Relaxed structures: Fm-3m Mg2Ge(111) on I-42d CuAlS2(110)

7 cells of Mg2Ge(111) on 3 of CuAlS2(110), with [1-21] along [1-10]; the film is strained by −0.2% and −3.9% in the plane and +1.2% along its normal. The learned potential PET-MAD placed the film on the substrate, for up to three pairs of terminations. DFT then relaxed up to 6 Å on each side of the interface, with the rest of the substrate held and the rest of the film rigid, and the same atoms of each slab alone.

The interface (30 Al, 30 Cu, 49 Ge, 98 Mg and 60 S atoms), relaxed in r2SCAN+rVV10:
267
Lattice="4.3384 6.0726 0 -14.9192 6.0726 0 0 0 57.6" pbc="T T F"
S -7.417 5.329 7.17
S -0.998 5.329 7.17
S -9.498 11.401 7.17
S -3.199 2.352 7.543
S -11.699 8.424 7.543
S -5.279 8.424 7.543
Al -7.75 3.421 8.092
Al -1.33 3.421 8.092
Cu -12.054 6.247 8.081
Cu -5.635 6.247 8.081
Cu 0.784 6.247 8.081
Al -9.831 9.493 8.092
Cu -8.305 5.835 9.191
Cu -1.885 5.835 9.191
Cu -10.386 11.908 9.191
S 0.036 2.184 9.352
Al -4.29 3.019 9.373
Al 2.129 3.019 9.373
S -10.584 5.283 9.443
S -4.165 5.283 9.443
S 2.254 5.283 9.443
S -8.464 8.257 9.352
S -2.045 8.257 9.352
Al -6.371 9.092 9.373
S -3.208 2.269 11.238
Cu -1.04 3.022 11.198
Al -11.686 6.083 11.239
Al -5.267 6.083 11.239
Al 1.153 6.083 11.239
S -11.708 8.342 11.238
S -5.289 8.342 11.238
Cu -9.54 9.095 11.198
Cu -3.121 9.095 11.198
S -7.402 5.323 11.267
S -0.983 5.323 11.267
S -9.483 11.396 11.267
Al 0 0 13.111
S 0.008 2.257 13.135
Cu -4.25 3.036 13.111
Cu 2.169 3.036 13.111
S -10.633 5.333 13.086
S -4.214 5.333 13.086
S 2.205 5.333 13.086
Al -8.5 6.073 13.111
Al -2.081 6.073 13.111
S -8.492 8.33 13.135
S -2.073 8.33 13.135
Cu -6.331 9.109 13.111
S -3.173 2.297 15.001
Al -7.46 3.036 14.977
Al -1.04 3.036 14.977
S -7.452 5.293 14.952
S -1.033 5.293 14.952
Cu -11.71 6.073 14.977
Cu -5.29 6.073 14.977
Cu 1.129 6.073 14.977
S -11.673 8.37 15.001
S -5.254 8.37 15.001
Al -9.54 9.109 14.977
S -9.533 11.366 14.952
Cu 0 0 16.842
S 0.036 2.297 16.818
Al -4.25 3.036 16.842
Al 2.169 3.036 16.842
Cu -8.5 6.073 16.842
Cu -2.081 6.073 16.842
S -8.464 8.37 16.818
S -2.044 8.37 16.818
Al -6.331 9.109 16.842
S -10.661 5.293 16.867
S -4.242 5.293 16.867
S 2.177 5.294 16.867
S -3.202 2.257 18.683
Cu -7.46 3.036 18.708
Cu -1.04 3.036 18.708
S -7.423 5.333 18.733
S -1.004 5.333 18.733
Al -11.71 6.073 18.708
Al -5.29 6.073 18.708
Al 1.129 6.073 18.708
S -11.702 8.33 18.683
S -5.283 8.33 18.683
Cu -9.54 9.109 18.708
S -9.504 11.406 18.733
S -10.595 5.282 20.493
S -4.209 5.308 20.548
S 2.232 5.324 20.524
S -0.02 2.243 20.564
Cu -4.24 2.998 20.637
Cu 2.134 3.029 20.605
Al -8.486 6.081 20.571
Al -2.088 6.075 20.572
S -8.434 8.341 20.56
S -2.09 8.329 20.61
Al -10.54 12.124 20.608
Cu -6.244 9.043 20.697
Cu -11.767 5.985 22.28
Al -1.19 2.951 22.375
S -1.024 5.224 22.406
S -7.379 5.303 22.38
Cu -5.248 6.173 22.412
S -11.58 8.28 22.364
Al -9.489 9.137 22.38
S -3.258 2.132 22.55
Cu 1.198 5.869 22.515
Al -3.127 9.11 22.47
S -9.576 11.378 22.506
S -5.266 8.434 22.699
Al 1.867 3.493 23.387
Cu -8.755 6.197 23.873
Cu -2.349 6.217 23.959
S 0.135 2.248 24.052
S -4.27 5.158 24.198
S -10.788 5.452 24.232
S -8.463 8.405 24.237
S -2.065 8.396 24.337
S 2.303 5.331 24.444
Al -4.141 2.959 24.546
Al -6.397 9.341 24.598
Cu -14.781 6.038 24.854
Mg -0.613 2.372 26.435
Mg -11.909 5.843 26.378
Mg -3.669 9.095 26.4
Mg -0.406 6.41 26.532
Mg -11.708 10.057 26.527
Mg -4.412 5.127 26.58
Mg -8.105 7.403 26.561
Ge -3.285 2.554 26.951
Ge -6.407 9.414 27.193
Ge -14.48 6.035 27.295
Ge -6.914 5.178 27.457
Ge -10.567 7.792 27.501
Ge 0.724 4.268 27.586
Ge -2.816 6.875 27.598
Mg -9.437 5.421 28.327
Mg 2.188 6.35 28.26
Mg -9.059 9.804 28.259
Mg -5.725 2.88 28.358
Mg -1.823 4.539 28.38
Mg -5.398 7.208 28.386
Mg -13.058 8.061 28.399
Mg -14.515 5.996 30.149
Mg 0.725 4.262 30.226
Mg -6.918 5.15 30.172
Mg -2.884 6.866 30.239
Mg -10.547 7.749 30.181
Mg -6.523 9.447 30.22
Mg -3.266 2.521 30.298
Ge -5.771 2.842 31.141
Ge -9.447 5.423 31.131
Ge 2.205 6.316 31.085
Ge -9.06 9.78 31.087
Ge -1.818 4.543 31.159
Ge -5.445 7.17 31.156
Ge -13.087 8.023 31.17
Mg -0.693 2.262 32.073
Mg -4.335 4.864 32.073
Mg -11.969 5.732 32.073
Mg -0.345 6.599 32.073
Mg -7.978 7.467 32.073
Mg -3.988 9.202 32.073
Mg -11.621 10.069 32.073
Mg -5.794 2.821 33.906
Mg -1.803 4.556 33.906
Mg -9.437 5.424 33.906
Mg 2.188 6.291 33.906
Mg -5.446 7.159 33.906
Mg -13.079 8.026 33.906
Mg -9.089 9.761 33.906
Ge -0.698 2.252 34.843
Ge -4.341 4.855 34.843
Ge -11.975 5.723 34.843
Ge -0.351 6.59 34.843
Ge -7.984 7.458 34.843
Ge -3.993 9.193 34.843
Ge -11.627 10.06 34.843
Mg -3.237 2.551 35.778
Mg 0.754 4.286 35.778
Mg -6.88 5.154 35.778
Mg -14.513 6.021 35.778
Mg -2.889 6.889 35.778
Mg -10.523 7.756 35.778
Mg -6.532 9.491 35.778
Mg -0.705 2.243 37.612
Mg -4.348 4.845 37.612
Mg -11.981 5.713 37.612
Mg -0.357 6.58 37.612
Mg -7.99 7.448 37.612
Mg -4 9.183 37.612
Mg -11.633 10.05 37.612
Ge -3.243 2.542 38.549
Ge 0.748 4.277 38.549
Ge -6.886 5.144 38.549
Ge -14.519 6.012 38.549
Ge -2.895 6.879 38.549
Ge -10.529 7.747 38.549
Ge -6.538 9.482 38.549
Mg -5.782 2.84 39.484
Mg -1.791 4.575 39.484
Mg -9.424 5.443 39.484
Mg 2.2 6.31 39.484
Mg -5.434 7.178 39.484
Mg -13.067 8.045 39.484
Mg -9.077 9.78 39.484
Mg -3.249 2.532 41.317
Mg 0.741 4.267 41.317
Mg -6.892 5.134 41.317
Mg -14.526 6.002 41.317
Mg -2.901 6.87 41.317
Mg -10.535 7.737 41.317
Mg -6.544 9.472 41.317
Ge -5.787 2.831 42.255
Ge -1.797 4.566 42.255
Ge -9.43 5.433 42.255
Ge 2.194 6.301 42.255
Ge -5.44 7.168 42.255
Ge -13.073 8.036 42.255
Ge -9.082 9.771 42.255
Mg -0.693 2.262 43.19
Mg -4.335 4.864 43.19
Mg -11.969 5.732 43.19
Mg -0.345 6.599 43.19
Mg -7.978 7.467 43.19
Mg -3.988 9.202 43.19
Mg -11.621 10.069 43.19
Mg -5.794 2.821 45.023
Mg -1.803 4.556 45.023
Mg -9.437 5.424 45.023
Mg 2.188 6.291 45.023
Mg -5.446 7.159 45.023
Mg -13.079 8.026 45.023
Mg -9.089 9.761 45.023
Ge -0.697 2.254 45.943
Ge -4.34 4.856 45.943
Ge -11.973 5.724 45.943
Ge -0.349 6.591 45.943
Ge -7.982 7.459 45.943
Ge -3.992 9.194 45.943
Ge -11.625 10.061 45.943
Mg -3.234 2.552 46.9
Mg 0.757 4.287 46.9
Mg -6.877 5.154 46.9
Mg -14.51 6.022 46.9
Mg -2.886 6.889 46.9
Mg -10.52 7.757 46.9
Mg -6.529 9.492 46.9
Mg -0.704 2.238 48.7
Mg -4.347 4.841 48.7
Mg -11.98 5.708 48.7
Mg -0.356 6.576 48.7
Mg -7.99 7.443 48.7
Mg -3.999 9.178 48.7
Mg -11.633 10.046 48.7
Ge -3.247 2.53 49.712
Ge 0.743 4.265 49.712
Ge -6.89 5.133 49.712
Ge -14.524 6 49.712
Ge -2.9 6.868 49.712
Ge -10.533 7.735 49.712
Ge -6.543 9.47 49.712
Mg -5.785 2.829 50.468
Mg -1.794 4.564 50.468
Mg -9.428 5.432 50.468
Mg 2.196 6.3 50.468
Mg -5.437 7.167 50.468
Mg -13.071 8.034 50.468
Mg -9.08 9.77 50.468

The strained slab of Fm-3m Mg2Ge(111) alone (49 Ge and 98 Mg atoms), relaxed in r2SCAN+rVV10:
147
Lattice="4.3384 6.0726 0 -14.9192 6.0726 0 0 0 38.4" pbc="T T F"
Mg -0.698 2.246 7.295
Mg -4.34 4.848 7.295
Mg -11.974 5.716 7.295
Mg -0.35 6.583 7.295
Mg -7.983 7.451 7.295
Mg -3.993 9.186 7.295
Mg -11.626 10.053 7.295
Ge -3.235 2.544 8.032
Ge 0.755 4.279 8.032
Ge -6.878 5.147 8.032
Ge -14.512 6.014 8.032
Ge -2.888 6.882 8.032
Ge -10.521 7.749 8.032
Ge -6.53 9.484 8.032
Mg -5.777 2.837 9.036
Mg -1.787 4.572 9.036
Mg -9.42 5.439 9.036
Mg 2.204 6.307 9.036
Mg -5.429 7.174 9.036
Mg -13.063 8.042 9.036
Mg -9.072 9.777 9.036
Mg -3.249 2.524 10.845
Mg 0.741 4.259 10.845
Mg -6.892 5.127 10.845
Mg -14.526 5.994 10.845
Mg -2.902 6.862 10.845
Mg -10.535 7.729 10.845
Mg -6.545 9.464 10.845
Ge -5.786 2.825 11.794
Ge -1.795 4.56 11.794
Ge -9.429 5.427 11.794
Ge 2.195 6.295 11.794
Ge -5.438 7.162 11.794
Ge -13.072 8.03 11.794
Ge -9.081 9.765 11.794
Mg -0.689 2.258 12.725
Mg -4.332 4.86 12.725
Mg -11.966 5.728 12.725
Mg -0.341 6.595 12.725
Mg -7.975 7.463 12.725
Mg -3.984 9.198 12.725
Mg -11.618 10.065 12.725
Mg -5.79 2.817 14.559
Mg -1.8 4.552 14.559
Mg -9.433 5.42 14.559
Mg 2.191 6.287 14.559
Mg -5.443 7.154 14.559
Mg -13.076 8.022 14.559
Mg -9.085 9.757 14.559
Ge -0.695 2.248 15.496
Ge -4.338 4.851 15.496
Ge -11.971 5.718 15.496
Ge -0.347 6.586 15.496
Ge -7.981 7.454 15.496
Ge -3.99 9.188 15.496
Ge -11.624 10.056 15.496
Mg -3.234 2.547 16.431
Mg 0.757 4.282 16.431
Mg -6.877 5.149 16.431
Mg -14.51 6.017 16.431
Mg -2.886 6.885 16.431
Mg -10.52 7.752 16.431
Mg -6.529 9.487 16.431
Mg -0.701 2.239 18.264
Mg -4.344 4.841 18.264
Mg -11.978 5.709 18.264
Mg -0.354 6.576 18.264
Mg -7.987 7.444 18.264
Mg -3.996 9.179 18.264
Mg -11.63 10.046 18.264
Ge -3.24 2.538 19.202
Ge 0.751 4.273 19.202
Ge -6.882 5.14 19.202
Ge -14.516 6.008 19.202
Ge -2.892 6.875 19.202
Ge -10.525 7.743 19.202
Ge -6.535 9.478 19.202
Mg -5.778 2.836 20.137
Mg -1.788 4.571 20.137
Mg -9.421 5.439 20.137
Mg 2.203 6.306 20.137
Mg -5.431 7.174 20.137
Mg -13.064 8.041 20.137
Mg -9.073 9.776 20.137
Mg -3.246 2.528 21.97
Mg 0.745 4.263 21.97
Mg -6.889 5.13 21.97
Mg -14.522 5.998 21.97
Mg -2.898 6.865 21.97
Mg -10.532 7.733 21.97
Mg -6.541 9.468 21.97
Ge -5.784 2.827 22.907
Ge -1.793 4.562 22.907
Ge -9.427 5.429 22.907
Ge 2.197 6.297 22.907
Ge -5.436 7.164 22.907
Ge -13.07 8.032 22.907
Ge -9.079 9.767 22.907
Mg -0.689 2.258 23.842
Mg -4.332 4.86 23.842
Mg -11.966 5.728 23.842
Mg -0.341 6.595 23.842
Mg -7.975 7.463 23.842
Mg -3.984 9.198 23.842
Mg -11.618 10.065 23.842
Mg -5.79 2.817 25.676
Mg -1.8 4.552 25.676
Mg -9.433 5.42 25.676
Mg 2.191 6.287 25.676
Mg -5.443 7.154 25.676
Mg -13.076 8.022 25.676
Mg -9.085 9.757 25.676
Ge -0.693 2.25 26.595
Ge -4.336 4.852 26.595
Ge -11.97 5.72 26.595
Ge -0.346 6.587 26.595
Ge -7.979 7.455 26.595
Ge -3.988 9.19 26.595
Ge -11.622 10.057 26.595
Mg -3.231 2.548 27.553
Mg 0.76 4.283 27.553
Mg -6.873 5.15 27.553
Mg -14.507 6.018 27.553
Mg -2.883 6.885 27.553
Mg -10.516 7.753 27.553
Mg -6.526 9.488 27.553
Mg -0.7 2.234 29.353
Mg -4.343 4.837 29.353
Mg -11.977 5.704 29.353
Mg -0.353 6.572 29.353
Mg -7.986 7.439 29.353
Mg -3.996 9.174 29.353
Mg -11.629 10.042 29.353
Ge -3.244 2.526 30.365
Ge 0.746 4.261 30.365
Ge -6.887 5.129 30.365
Ge -14.521 5.996 30.365
Ge -2.896 6.864 30.365
Ge -10.53 7.731 30.365
Ge -6.539 9.466 30.365
Mg -5.782 2.825 31.121
Mg -1.791 4.56 31.121
Mg -9.424 5.428 31.121
Mg 2.2 6.295 31.121
Mg -5.434 7.163 31.121
Mg -13.067 8.03 31.121
Mg -9.077 9.765 31.121
